Relaxed structures from a DFT study of an adlayer of CH on Si-terminated NiSi2(111)

They can include metastable forms and reference structures, such as a clean host or a free molecule. Learned potentials proposed many of the starting structures, and made any amorphous part.

A slab (C11H11Ni36Si72), relaxed in rev-vdW-DF2 with the first 54 atoms held:
130
Lattice="11.5344 0 0 -5.7672 9.9891 0 0 0 27.5" pbc="T T F"
Si 0 2.22 6
Si 3.845 2.22 6
Si 7.69 2.22 6
Si -1.922 5.55 6
Si 1.922 5.55 6
Si 5.767 5.55 6
Si -3.845 8.879 6
Si 0 8.879 6
Si 3.845 8.879 6
Ni 1.922 1.11 6.785
Ni 5.767 1.11 6.785
Ni 9.612 1.11 6.785
Ni 0 4.44 6.785
Ni 3.845 4.44 6.785
Ni 7.69 4.44 6.785
Ni -1.922 7.769 6.785
Ni 1.922 7.769 6.785
Ni 5.767 7.769 6.785
Si 0 0 7.57
Si 3.845 0 7.57
Si 7.69 0 7.57
Si -1.922 3.33 7.57
Si 1.922 3.33 7.57
Si 5.767 3.33 7.57
Si -3.845 6.659 7.57
Si 0 6.659 7.57
Si 3.845 6.659 7.57
Si 1.922 1.11 9.139
Si 5.767 1.11 9.139
Si 9.612 1.11 9.139
Si 0 4.44 9.139
Si 3.845 4.44 9.139
Si 7.69 4.44 9.139
Si -1.922 7.769 9.139
Si 1.922 7.769 9.139
Si 5.767 7.769 9.139
Ni 0 0 9.924
Ni 3.845 0 9.924
Ni 7.69 0 9.924
Ni -1.922 3.33 9.924
Ni 1.922 3.33 9.924
Ni 5.767 3.33 9.924
Ni -3.845 6.659 9.924
Ni 0 6.659 9.924
Ni 3.845 6.659 9.924
Si 0 2.22 10.709
Si 3.845 2.22 10.709
Si 7.69 2.22 10.709
Si -1.922 5.55 10.709
Si 1.922 5.55 10.709
Si 5.767 5.55 10.709
Si -3.845 8.879 10.709
Si 0 8.879 10.709
Si 3.845 8.879 10.709
Si 3.872 0.015 12.284
Si 7.713 0.017 12.271
Si 1.941 3.291 12.296
Si 5.784 3.314 12.289
Si 9.616 3.316 12.283
Si -3.828 6.636 12.266
Si 0.064 6.631 12.29
Si 3.848 6.619 12.289
Si 5.757 9.982 12.253
Ni -0.019 2.19 13.049
Ni -1.877 5.54 13.018
Ni -3.853 8.876 12.975
Ni 0.043 8.87 13.003
Ni 3.848 8.855 13.031
Ni 3.873 2.218 13.129
Ni 7.709 2.227 13.115
Ni 1.964 5.475 13.114
Ni 5.783 5.535 13.051
Si -1.905 7.788 13.736
Si 1.903 1.092 13.872
Si 5.797 1.078 13.924
Si 0.017 4.399 13.934
Si 7.724 4.476 13.936
Si 1.936 7.728 13.913
Si 5.789 7.753 13.878
Si 9.6 1.079 13.965
Si 3.906 4.417 14.03
Si -1.868 5.59 15.347
Si 3.854 8.827 15.349
Si -3.918 8.896 15.303
Si -0.056 2.203 15.405
Si 5.797 5.574 15.419
Si 0.084 8.875 15.378
Si 7.7 2.268 15.516
Si 2.025 5.476 15.529
Si 3.892 2.222 15.554
Ni -1.982 7.907 15.935
Ni 5.863 1.034 16.218
Ni 1.916 1.066 16.153
Ni 0.006 4.555 16.216
Ni 1.838 7.654 16.184
Ni 5.765 7.788 16.153
Ni 9.557 1.234 16.277
Ni 7.774 4.678 16.264
Ni 3.909 4.452 16.37
Si -1.889 9.986 16.724
Si -0.188 6.742 16.913
C 4.989 2.666 17.111
C 2.009 4.339 17.141
C 7.6 0.884 17.22
Si -3.414 6.836 17.325
Si 9.359 3.21 17.424
Si 4.277 6.736 17.438
Si 1.063 2.81 17.616
Si 2.996 9.464 17.641
Si 6.084 4.043 17.671
Si -5.214 9.728 17.842
C -1.672 7.239 17.916
C 10.343 0.337 18.044
H 4.371 2.36 17.976
H 1.96 5.071 17.968
C 2.785 7.669 18.002
C 6.722 7.904 18.017
H 7.512 1.561 18.089
C -0.53 3.669 18.058
C 1.666 1.167 18.227
C 7.852 3.942 18.249
C 4.732 5.172 18.234
H -1.584 7.985 18.72
H 2.574 1.06 18.837
H 10.303 1.071 18.866
H -0.483 4.4 18.881
H 2.239 7.334 18.894
H 6.209 7.452 18.881
H 8.111 4.672 19.033
H 4.104 4.803 19.059

A slab (C11H11Ni36Si72), relaxed in rev-vdW-DF2 with the first 54 atoms held:
130
Lattice="11.5344 0 0 -5.7672 9.9891 0 0 0 27.5" pbc="T T F"
Si 0 2.22 6
Si 3.845 2.22 6
Si 7.69 2.22 6
Si -1.922 5.55 6
Si 1.922 5.55 6
Si 5.767 5.55 6
Si -3.845 8.879 6
Si 0 8.879 6
Si 3.845 8.879 6
Ni 1.922 1.11 6.785
Ni 5.767 1.11 6.785
Ni 9.612 1.11 6.785
Ni 0 4.44 6.785
Ni 3.845 4.44 6.785
Ni 7.69 4.44 6.785
Ni -1.922 7.769 6.785
Ni 1.922 7.769 6.785
Ni 5.767 7.769 6.785
Si 0 0 7.57
Si 3.845 0 7.57
Si 7.69 0 7.57
Si -1.922 3.33 7.57
Si 1.922 3.33 7.57
Si 5.767 3.33 7.57
Si -3.845 6.659 7.57
Si 0 6.659 7.57
Si 3.845 6.659 7.57
Si 1.922 1.11 9.139
Si 5.767 1.11 9.139
Si 9.612 1.11 9.139
Si 0 4.44 9.139
Si 3.845 4.44 9.139
Si 7.69 4.44 9.139
Si -1.922 7.769 9.139
Si 1.922 7.769 9.139
Si 5.767 7.769 9.139
Ni 0 0 9.924
Ni 3.845 0 9.924
Ni 7.69 0 9.924
Ni -1.922 3.33 9.924
Ni 1.922 3.33 9.924
Ni 5.767 3.33 9.924
Ni -3.845 6.659 9.924
Ni 0 6.659 9.924
Ni 3.845 6.659 9.924
Si 0 2.22 10.709
Si 3.845 2.22 10.709
Si 7.69 2.22 10.709
Si -1.922 5.55 10.709
Si 1.922 5.55 10.709
Si 5.767 5.55 10.709
Si -3.845 8.879 10.709
Si 0 8.879 10.709
Si 3.845 8.879 10.709
Si -1.93 3.348 12.273
Si 1.949 3.31 12.276
Si 5.784 3.287 12.278
Si 3.854 6.599 12.278
Si -3.846 6.66 12.266
Si 0.031 6.657 12.317
Si -1.878 9.967 12.296
Si 1.94 9.959 12.279
Si 5.761 9.985 12.257
Ni -0.006 2.224 12.988
Ni 7.712 2.197 13.042
Ni 5.789 5.502 13.039
Ni 3.871 8.817 13.027
Ni -3.862 8.899 13.005
Ni 3.866 2.188 13.076
Ni 1.95 5.499 13.106
Ni -1.936 5.582 13.052
Ni 0.051 8.868 13.12
Si 1.907 1.148 13.888
Si 9.607 1.051 13.874
Si 7.705 4.399 13.95
Si -0.022 4.453 13.88
Si 5.825 7.701 13.9
Si -1.932 7.848 13.921
Si 5.8 1.094 13.996
Si 3.899 4.397 13.979
Si 1.951 7.732 13.989
Si -0.126 2.275 15.274
Si 3.954 8.769 15.336
Si -3.859 9.004 15.326
Si 7.737 2.214 15.409
Si 5.829 5.488 15.407
Si -1.995 5.678 15.378
Si 3.914 2.187 15.467
Si 2.006 5.489 15.471
Si 0.123 8.862 15.589
Ni 9.642 1.083 16.138
Ni -0.133 4.59 16.148
Ni 1.77 1.24 16.165
Ni 5.923 7.75 16.177
Ni -1.979 8.147 16.218
Ni 5.935 1.055 16.302
Ni 3.928 4.385 16.271
Ni 7.793 4.48 16.258
Ni 1.872 7.566 16.303
Si -0.321 6.691 16.995
C 2.002 4.417 17.065
C 1.25 9.423 17.203
Si 3.613 0.31 17.349
Si 0.949 2.941 17.358
Si 9.212 2.9 17.424
Si -3.482 6.467 17.412
Si -5.432 9.645 17.397
Si 3.067 9.105 17.642
Si 4.752 6.275 17.848
Si 5.776 3.017 17.913
H 1.966 5.142 17.89
C 10.216 0.302 17.969
C -0.677 3.611 17.959
C -1.841 7.127 18.024
C 3.176 7.297 18.044
C 1.887 0.419 18.099
C 7.595 3.477 18.142
C 6.423 7.114 18.082
H 0.611 9.123 18.053
C 5.013 1.33 18.153
C 4.633 4.443 18.184
H 3.791 4.166 18.836
H -0.663 4.294 18.821
H 5.574 0.748 18.902
H 10.218 0.91 18.886
H 2.517 6.941 18.853
H -1.786 7.719 18.946
H 1.793 1.028 19.012
H 7.707 4.152 19.009
H 6.488 7.781 18.959

A slab (C11H11Ni36Si72), relaxed in rev-vdW-DF2 with the first 54 atoms held:
130
Lattice="11.5344 0 0 -5.7672 9.9891 0 0 0 27.5" pbc="T T F"
Si 0 2.22 6
Si 3.845 2.22 6
Si 7.69 2.22 6
Si -1.922 5.55 6
Si 1.922 5.55 6
Si 5.767 5.55 6
Si -3.845 8.879 6
Si 0 8.879 6
Si 3.845 8.879 6
Ni 1.922 1.11 6.785
Ni 5.767 1.11 6.785
Ni 9.612 1.11 6.785
Ni 0 4.44 6.785
Ni 3.845 4.44 6.785
Ni 7.69 4.44 6.785
Ni -1.922 7.769 6.785
Ni 1.922 7.769 6.785
Ni 5.767 7.769 6.785
Si 0 0 7.57
Si 3.845 0 7.57
Si 7.69 0 7.57
Si -1.922 3.33 7.57
Si 1.922 3.33 7.57
Si 5.767 3.33 7.57
Si -3.845 6.659 7.57
Si 0 6.659 7.57
Si 3.845 6.659 7.57
Si 1.922 1.11 9.139
Si 5.767 1.11 9.139
Si 9.612 1.11 9.139
Si 0 4.44 9.139
Si 3.845 4.44 9.139
Si 7.69 4.44 9.139
Si -1.922 7.769 9.139
Si 1.922 7.769 9.139
Si 5.767 7.769 9.139
Ni 0 0 9.924
Ni 3.845 0 9.924
Ni 7.69 0 9.924
Ni -1.922 3.33 9.924
Ni 1.922 3.33 9.924
Ni 5.767 3.33 9.924
Ni -3.845 6.659 9.924
Ni 0 6.659 9.924
Ni 3.845 6.659 9.924
Si 0 2.22 10.709
Si 3.845 2.22 10.709
Si 7.69 2.22 10.709
Si -1.922 5.55 10.709
Si 1.922 5.55 10.709
Si 5.767 5.55 10.709
Si -3.845 8.879 10.709
Si 0 8.879 10.709
Si 3.845 8.879 10.709
Si 3.829 0.044 12.29
Si 7.693 0.006 12.279
Si -1.885 3.304 12.278
Si 1.981 3.311 12.289
Si 5.784 3.336 12.29
Si -3.82 6.645 12.264
Si 3.864 6.636 12.285
Si 0.062 6.655 12.278
Si 5.753 9.973 12.261
Ni 0.056 2.194 13.038
Ni -1.845 5.535 12.988
Ni -3.883 8.864 13.008
Ni -0.027 8.919 13.014
Ni 7.705 2.222 13.066
Ni 1.978 5.505 13.099
Ni 5.791 5.567 13.071
Ni 3.833 8.854 13.078
Ni 3.896 2.253 13.168
Si 9.628 1.097 13.798
Si 7.744 4.466 13.816
Si -1.95 7.763 13.772
Si 1.873 7.755 13.826
Si 1.97 1.058 13.91
Si 0.057 4.399 13.866
Si 5.733 7.801 13.948
Si 5.801 1.151 13.966
Si 3.91 4.463 14.053
Si -1.839 5.562 15.284
Si -0.07 8.924 15.308
Si 0.052 2.129 15.369
Si 5.869 5.654 15.389
Si -3.947 8.822 15.374
Si 7.702 2.227 15.475
Si 2.012 5.532 15.496
Si 3.763 8.864 15.462
Si 3.859 2.316 15.65
Ni 9.627 1.102 16.036
Ni -2.043 7.778 16.031
Ni 7.89 4.45 16.094
Ni 1.675 7.723 16.114
Ni 2.065 1.016 16.225
Ni 0.102 4.487 16.163
Ni 5.82 1.205 16.298
Ni 5.601 7.781 16.29
Ni 3.888 4.662 16.444
Si -1.81 3.263 16.745
Si -0.248 6.607 16.866
Si -1.787 9.853 16.863
C 7.84 1.06 17.073
C 4.752 9.64 17.076
C 4.869 2.861 17.224
C 2.01 4.369 17.19
Si 3.649 6.92 17.176
Si 6.004 4.269 17.33
Si 1.104 2.787 17.629
Si 1.35 9.42 17.602
Si -5.025 9.655 17.655
Si -3.435 6.667 17.814
H 7.842 1.752 17.94
H 4.113 9.372 17.937
C 5.4 0.088 18.032
C -0.539 3.585 17.995
H 1.859 5.076 18.026
C -1.642 7.07 17.997
H 4.347 2.544 18.137
C 7.485 4.939 18.134
C 2.268 7.844 18.115
C 6.77 7.886 18.126
C 1.604 1.159 18.303
H -1.441 7.879 18.711
H -0.661 4.296 18.822
H 1.706 7.226 18.835
H 5.338 0.746 18.91
H 8.012 4.342 18.888
H 6.106 7.558 18.944
H 2.449 1.023 18.988

A slab (C12H12Ni36Si72), relaxed in rev-vdW-DF2 with the first 54 atoms held:
132
Lattice="11.5344 0 0 -5.7672 9.9891 0 0 0 27.5" pbc="T T F"
Si 0 2.22 6
Si 3.845 2.22 6
Si 7.69 2.22 6
Si -1.922 5.55 6
Si 1.922 5.55 6
Si 5.767 5.55 6
Si -3.845 8.879 6
Si 0 8.879 6
Si 3.845 8.879 6
Ni 1.922 1.11 6.785
Ni 5.767 1.11 6.785
Ni 9.612 1.11 6.785
Ni 0 4.44 6.785
Ni 3.845 4.44 6.785
Ni 7.69 4.44 6.785
Ni -1.922 7.769 6.785
Ni 1.922 7.769 6.785
Ni 5.767 7.769 6.785
Si 0 0 7.57
Si 3.845 0 7.57
Si 7.69 0 7.57
Si -1.922 3.33 7.57
Si 1.922 3.33 7.57
Si 5.767 3.33 7.57
Si -3.845 6.659 7.57
Si 0 6.659 7.57
Si 3.845 6.659 7.57
Si 1.922 1.11 9.139
Si 5.767 1.11 9.139
Si 9.612 1.11 9.139
Si 0 4.44 9.139
Si 3.845 4.44 9.139
Si 7.69 4.44 9.139
Si -1.922 7.769 9.139
Si 1.922 7.769 9.139
Si 5.767 7.769 9.139
Ni 0 0 9.924
Ni 3.845 0 9.924
Ni 7.69 0 9.924
Ni -1.922 3.33 9.924
Ni 1.922 3.33 9.924
Ni 5.767 3.33 9.924
Ni -3.845 6.659 9.924
Ni 0 6.659 9.924
Ni 3.845 6.659 9.924
Si 0 2.22 10.709
Si 3.845 2.22 10.709
Si 7.69 2.22 10.709
Si -1.922 5.55 10.709
Si 1.922 5.55 10.709
Si 5.767 5.55 10.709
Si -3.845 8.879 10.709
Si 0 8.879 10.709
Si 3.845 8.879 10.709
Si 3.861 0.013 12.29
Si -1.903 3.345 12.255
Si 1.955 3.309 12.273
Si 5.806 3.307 12.286
Si 3.862 6.622 12.276
Si -3.82 6.656 12.264
Si 0.049 6.687 12.301
Si 1.91 9.984 12.303
Si 5.752 9.975 12.253
Ni -0.012 2.21 13.016
Ni 5.796 5.531 13.038
Ni -1.869 5.571 13.013
Ni 3.85 8.836 13.037
Ni -3.867 8.883 13.006
Ni 3.877 2.23 13.084
Ni 7.75 2.227 13.067
Ni 1.968 5.5 13.068
Ni -0.029 8.902 13.145
Si 1.926 1.108 13.828
Si 0.038 4.432 13.848
Si 9.616 1.042 13.893
Si 5.812 1.158 13.944
Si 7.735 4.462 13.873
Si 5.77 7.742 13.907
Si -1.962 7.799 13.895
Si 1.926 7.762 13.903
Si 3.918 4.415 13.968
Si -0.022 2.174 15.294
Si -1.859 5.589 15.307
Si -3.983 8.943 15.325
Si 2.052 5.559 15.41
Si 5.849 5.572 15.386
Si 3.855 8.825 15.385
Si 7.785 2.263 15.468
Si 3.935 2.231 15.563
Si 0.058 8.939 15.571
Ni 1.923 1.218 16.085
Ni 0.05 4.568 16.143
Ni 9.685 1.102 16.191
Ni 5.978 1.262 16.2
Ni 7.864 4.523 16.177
Ni -2.227 7.706 16.152
Ni 1.831 7.67 16.178
Ni 5.785 7.783 16.232
Ni 3.884 4.471 16.269
Si -1.821 3.318 16.791
Si -0.253 6.699 16.934
C 2.018 4.448 17.029
Si -2.453 9.745 17.105
C -0.651 9.823 17.138
C 7.745 1.125 17.206
C 4.987 2.762 17.151
Si 1.136 2.871 17.343
Si 4.018 6.891 17.313
Si 5.906 4.303 17.635
Si 2.982 9.666 17.792
H 1.937 5.148 17.874
Si -5.328 9.387 17.943
H 7.761 1.913 17.985
H 4.369 2.393 17.994
C -0.46 3.617 17.975
Si -3.479 6.51 17.973
C 2.667 7.895 18.048
H -0.141 9.403 18.019
C 1.951 0.453 18.085
C 4.426 5.299 18.095
C -1.718 7.095 18.067
C 10.407 0.337 18.159
C 7.588 4.738 18.226
C 6.569 7.608 18.238
H 10.516 1.257 18.747
H -0.489 4.279 18.848
H -1.565 7.881 18.821
H 8.206 4.108 18.877
H 3.788 4.889 18.892
H 5.868 7.09 18.91
H 2.136 7.54 18.941
H 2.155 1.012 19.009

A slab (C12H12Ni36Si72), relaxed in rev-vdW-DF2 with the first 54 atoms held:
132
Lattice="11.5344 0 0 -5.7672 9.9891 0 0 0 27.5" pbc="T T F"
Si 0 2.22 6
Si 3.845 2.22 6
Si 7.69 2.22 6
Si -1.922 5.55 6
Si 1.922 5.55 6
Si 5.767 5.55 6
Si -3.845 8.879 6
Si 0 8.879 6
Si 3.845 8.879 6
Ni 1.922 1.11 6.785
Ni 5.767 1.11 6.785
Ni 9.612 1.11 6.785
Ni 0 4.44 6.785
Ni 3.845 4.44 6.785
Ni 7.69 4.44 6.785
Ni -1.922 7.769 6.785
Ni 1.922 7.769 6.785
Ni 5.767 7.769 6.785
Si 0 0 7.57
Si 3.845 0 7.57
Si 7.69 0 7.57
Si -1.922 3.33 7.57
Si 1.922 3.33 7.57
Si 5.767 3.33 7.57
Si -3.845 6.659 7.57
Si 0 6.659 7.57
Si 3.845 6.659 7.57
Si 1.922 1.11 9.139
Si 5.767 1.11 9.139
Si 9.612 1.11 9.139
Si 0 4.44 9.139
Si 3.845 4.44 9.139
Si 7.69 4.44 9.139
Si -1.922 7.769 9.139
Si 1.922 7.769 9.139
Si 5.767 7.769 9.139
Ni 0 0 9.924
Ni 3.845 0 9.924
Ni 7.69 0 9.924
Ni -1.922 3.33 9.924
Ni 1.922 3.33 9.924
Ni 5.767 3.33 9.924
Ni -3.845 6.659 9.924
Ni 0 6.659 9.924
Ni 3.845 6.659 9.924
Si 0 2.22 10.709
Si 3.845 2.22 10.709
Si 7.69 2.22 10.709
Si -1.922 5.55 10.709
Si 1.922 5.55 10.709
Si 5.767 5.55 10.709
Si -3.845 8.879 10.709
Si 0 8.879 10.709
Si 3.845 8.879 10.709
Si 3.857 0.01 12.295
Si -1.922 3.333 12.271
Si 1.955 3.308 12.286
Si 5.789 3.285 12.307
Si 3.834 6.636 12.287
Si -3.819 6.669 12.277
Si 0.04 6.674 12.286
Si 1.904 9.984 12.294
Si 5.744 9.969 12.264
Ni -0.011 2.21 13.019
Ni 5.781 5.536 13.024
Ni -1.888 5.563 13.012
Ni 3.828 8.835 13.046
Ni -3.869 8.884 13.014
Ni -0.014 8.884 12.984
Ni 3.873 2.214 13.109
Ni 7.716 2.214 13.093
Ni 1.952 5.507 13.075
Si 0.016 4.449 13.848
Si 9.596 1.047 13.881
Si 1.926 1.099 13.868
Si 7.711 4.467 13.867
Si -1.906 7.844 13.913
Si 5.767 7.759 13.906
Si 5.774 1.026 14.023
Si 3.899 4.419 13.955
Si 1.827 7.819 13.976
Si -0.04 2.194 15.295
Si -1.9 5.652 15.308
Si -3.954 8.952 15.348
Si 2.02 5.609 15.408
Si 5.817 5.597 15.369
Si 3.823 8.842 15.388
Si 7.7 2.26 15.478
Si 3.889 2.235 15.567
Ni 1.893 1.213 16.141
Ni 0.013 4.611 16.139
Ni 9.657 1.131 16.172
Ni 3.848 4.499 16.249
Ni 7.827 4.542 16.164
Ni -2.17 7.811 16.179
Ni 5.76 7.813 16.223
Ni 5.886 1.266 16.284
Ni 1.827 7.697 16.267
Si 0.002 9.008 16.313
Si -1.853 3.35 16.765
C 1.987 4.474 17.013
Si -0.305 6.677 17.023
C 4.93 2.822 17.148
C 7.747 1.189 17.203
Si 1.097 2.906 17.34
Si 3.989 6.952 17.327
Si -2.362 9.799 17.272
Si 5.854 4.352 17.627
C 5.143 0.048 17.727
Si 2.976 9.73 17.813
H 1.91 5.175 17.857
Si -3.535 6.544 17.946
Si -5.34 9.433 17.929
H 7.753 1.982 17.978
H 4.289 2.491 17.988
C -0.503 3.653 17.965
C 10.403 0.398 18.141
C 1.936 0.472 18.123
C 4.373 5.343 18.078
C -1.784 7.099 18.111
C 2.683 7.968 18.112
C 7.539 4.771 18.203
C 6.515 7.641 18.208
H 5.549 0.31 18.71
H 10.529 1.33 18.706
H -0.546 4.303 18.846
H 8.158 4.155 18.863
H 3.735 4.927 18.871
H 5.825 7.146 18.909
H -1.603 7.88 18.863
H 2.084 1.067 19.036
H 2.151 7.622 19.007

A slab (C12H12Ni36Si72), relaxed in rev-vdW-DF2 with the first 54 atoms held:
132
Lattice="11.5344 0 0 -5.7672 9.9891 0 0 0 27.5" pbc="T T F"
Si 0 2.22 6
Si 3.845 2.22 6
Si 7.69 2.22 6
Si -1.922 5.55 6
Si 1.922 5.55 6
Si 5.767 5.55 6
Si -3.845 8.879 6
Si 0 8.879 6
Si 3.845 8.879 6
Ni 1.922 1.11 6.785
Ni 5.767 1.11 6.785
Ni 9.612 1.11 6.785
Ni 0 4.44 6.785
Ni 3.845 4.44 6.785
Ni 7.69 4.44 6.785
Ni -1.922 7.769 6.785
Ni 1.922 7.769 6.785
Ni 5.767 7.769 6.785
Si 0 0 7.57
Si 3.845 0 7.57
Si 7.69 0 7.57
Si -1.922 3.33 7.57
Si 1.922 3.33 7.57
Si 5.767 3.33 7.57
Si -3.845 6.659 7.57
Si 0 6.659 7.57
Si 3.845 6.659 7.57
Si 1.922 1.11 9.139
Si 5.767 1.11 9.139
Si 9.612 1.11 9.139
Si 0 4.44 9.139
Si 3.845 4.44 9.139
Si 7.69 4.44 9.139
Si -1.922 7.769 9.139
Si 1.922 7.769 9.139
Si 5.767 7.769 9.139
Ni 0 0 9.924
Ni 3.845 0 9.924
Ni 7.69 0 9.924
Ni -1.922 3.33 9.924
Ni 1.922 3.33 9.924
Ni 5.767 3.33 9.924
Ni -3.845 6.659 9.924
Ni 0 6.659 9.924
Ni 3.845 6.659 9.924
Si 0 2.22 10.709
Si 3.845 2.22 10.709
Si 7.69 2.22 10.709
Si -1.922 5.55 10.709
Si 1.922 5.55 10.709
Si 5.767 5.55 10.709
Si -3.845 8.879 10.709
Si 0 8.879 10.709
Si 3.845 8.879 10.709
Si 5.758 9.964 12.249
Si 7.714 0 12.283
Si 1.942 3.278 12.277
Si 5.799 3.297 12.285
Si -1.911 3.358 12.257
Si -3.832 6.645 12.262
Si 0.059 6.649 12.301
Si 3.857 6.599 12.286
Si -1.89 9.988 12.284
Ni -0.053 2.187 13.009
Ni 5.795 5.509 13.046
Ni -1.891 5.589 13.043
Ni 3.861 8.837 13.038
Ni -3.845 8.87 13.006
Ni 3.873 2.204 13.104
Ni 7.751 2.23 13.067
Ni 1.965 5.449 13.091
Ni 0.028 8.875 13.067
Si 1.872 1.109 13.803
Si 5.828 1.112 13.891
Si 0.003 4.404 13.88
Si 7.741 4.46 13.912
Si 1.961 7.707 13.89
Si 5.791 7.718 13.885
Si -1.904 7.823 13.861
Si 9.593 1.038 13.974
Si 3.926 4.392 14.005
Si -0.125 2.219 15.318
Si -3.926 8.915 15.317
Si 5.847 5.544 15.408
Si -1.863 5.655 15.351
Si 3.873 8.816 15.38
Si 3.933 2.178 15.526
Si 7.804 2.302 15.457
Si 2.055 5.474 15.464
Si 0.173 8.906 15.451
Ni 1.847 1.248 16.037
Ni 6.043 1.119 16.129
Ni -1.946 7.974 16.129
Ni -0.02 4.546 16.156
Ni 7.837 4.632 16.245
Ni 1.871 7.623 16.159
Ni 5.791 7.767 16.175
Ni 9.586 1.17 16.326
Ni 3.94 4.436 16.334
Si -0.157 6.674 16.928
C -0.718 9.651 17.021
C 5.011 2.634 17.053
C 2.054 4.386 17.086
Si -2.485 9.962 17.058
C 7.681 0.873 17.271
Si 1.058 2.866 17.351
Si 9.356 3.142 17.447
Si -3.344 6.653 17.392
Si 4.255 6.667 17.389
Si 6.099 4.006 17.624
Si 2.997 9.41 17.704
H 4.432 2.264 17.926
H 1.973 5.09 17.931
H -0.234 9.255 17.924
Si -5.321 9.364 17.859
C -0.5 3.624 18.016
C -1.639 7.046 18.01
C 2.793 7.607 18.003
C 10.367 0.213 18.146
C 1.887 0.525 18.083
H 7.546 1.534 18.143
C 6.691 7.572 18.069
C 4.721 5.103 18.199
C 7.854 3.901 18.25
H 6.15 7.009 18.843
H 10.391 0.979 18.936
H -0.404 4.316 18.866
H 2.24 7.24 18.878
H -1.569 7.738 18.861
H 2.03 1.071 19.025
H 8.097 4.624 19.047
H 4.093 4.711 19.012

A slab (C12H12Ni36Si72), relaxed in rev-vdW-DF2 with the first 54 atoms held:
132
Lattice="11.5344 0 0 -5.7672 9.9891 0 0 0 27.5" pbc="T T F"
Si 0 2.22 6
Si 3.845 2.22 6
Si 7.69 2.22 6
Si -1.922 5.55 6
Si 1.922 5.55 6
Si 5.767 5.55 6
Si -3.845 8.879 6
Si 0 8.879 6
Si 3.845 8.879 6
Ni 1.922 1.11 6.785
Ni 5.767 1.11 6.785
Ni 9.612 1.11 6.785
Ni 0 4.44 6.785
Ni 3.845 4.44 6.785
Ni 7.69 4.44 6.785
Ni -1.922 7.769 6.785
Ni 1.922 7.769 6.785
Ni 5.767 7.769 6.785
Si 0 0 7.57
Si 3.845 0 7.57
Si 7.69 0 7.57
Si -1.922 3.33 7.57
Si 1.922 3.33 7.57
Si 5.767 3.33 7.57
Si -3.845 6.659 7.57
Si 0 6.659 7.57
Si 3.845 6.659 7.57
Si 1.922 1.11 9.139
Si 5.767 1.11 9.139
Si 9.612 1.11 9.139
Si 0 4.44 9.139
Si 3.845 4.44 9.139
Si 7.69 4.44 9.139
Si -1.922 7.769 9.139
Si 1.922 7.769 9.139
Si 5.767 7.769 9.139
Ni 0 0 9.924
Ni 3.845 0 9.924
Ni 7.69 0 9.924
Ni -1.922 3.33 9.924
Ni 1.922 3.33 9.924
Ni 5.767 3.33 9.924
Ni -3.845 6.659 9.924
Ni 0 6.659 9.924
Ni 3.845 6.659 9.924
Si 0 2.22 10.709
Si 3.845 2.22 10.709
Si 7.69 2.22 10.709
Si -1.922 5.55 10.709
Si 1.922 5.55 10.709
Si 5.767 5.55 10.709
Si -3.845 8.879 10.709
Si 0 8.879 10.709
Si 3.845 8.879 10.709
Si 3.866 0.013 12.301
Si -1.915 3.325 12.278
Si 1.957 3.313 12.293
Si 5.779 3.293 12.306
Si 3.827 6.647 12.287
Si -3.812 6.663 12.276
Si 0.055 6.674 12.29
Si 1.916 9.988 12.288
Si 5.753 9.974 12.266
Ni 0.004 2.21 13.03
Ni 5.771 5.55 13.023
Ni -1.871 5.558 12.995
Ni 3.832 8.847 13.046
Ni -3.861 8.876 13
Ni 0.009 8.891 12.983
Ni 3.871 2.22 13.132
Ni 7.705 2.219 13.076
Ni 1.959 5.515 13.096
Si 7.71 4.476 13.832
Si 1.925 1.086 13.878
Si 9.6 1.069 13.866
Si 0.026 4.444 13.869
Si -1.884 7.832 13.867
Si 5.761 7.774 13.903
Si 5.788 1.033 14.014
Si 3.887 4.437 13.981
Si 1.829 7.805 14.001
Si -0.019 2.193 15.345
Si -1.884 5.647 15.294
Si -3.951 8.882 15.341
Si 5.791 5.614 15.361
Si 3.817 8.828 15.385
Si 7.661 2.267 15.465
Si 2.002 5.552 15.479
Si 3.89 2.276 15.569
Ni 9.621 1.144 16.133
Ni 7.81 4.535 16.101
Ni -2.076 7.832 16.119
Ni 1.888 1.11 16.174
Ni 0.023 4.566 16.152
Ni 5.754 7.819 16.218
Ni 5.841 1.241 16.309
Ni 3.838 4.47 16.292
Ni 1.852 7.661 16.295
Si 0.11 8.997 16.498
Si -1.879 3.365 16.73
Si 3.687 0 16.817
Si -0.281 6.626 17.006
C 1.96 4.359 17.073
C 7.709 1.172 17.172
C 4.982 2.86 17.174
Si 4.015 6.981 17.373
Si 1.064 2.823 17.6
Si 5.883 4.428 17.624
Si 2.982 9.731 17.77
C 5.159 0.06 17.865
H 1.915 5.093 17.895
Si -3.508 6.772 17.878
H 7.717 1.962 17.951
H 4.364 2.531 18.03
C -0.572 3.657 17.97
Si -5.243 9.793 17.974
C 10.364 0.504 18.077
C 7.561 4.982 18.104
C 4.388 5.371 18.103
C -1.721 7.139 18.089
C 2.708 7.987 18.15
C 6.63 7.979 18.163
C 1.675 1.21 18.273
H 10.375 1.429 18.669
H 5.454 0.45 18.842
H -0.666 4.354 18.812
H 8.203 4.435 18.804
H -1.498 7.983 18.754
H 2.591 1.131 18.87
H 3.771 4.966 18.918
H 5.962 7.57 18.944
H 2.169 7.657 19.045
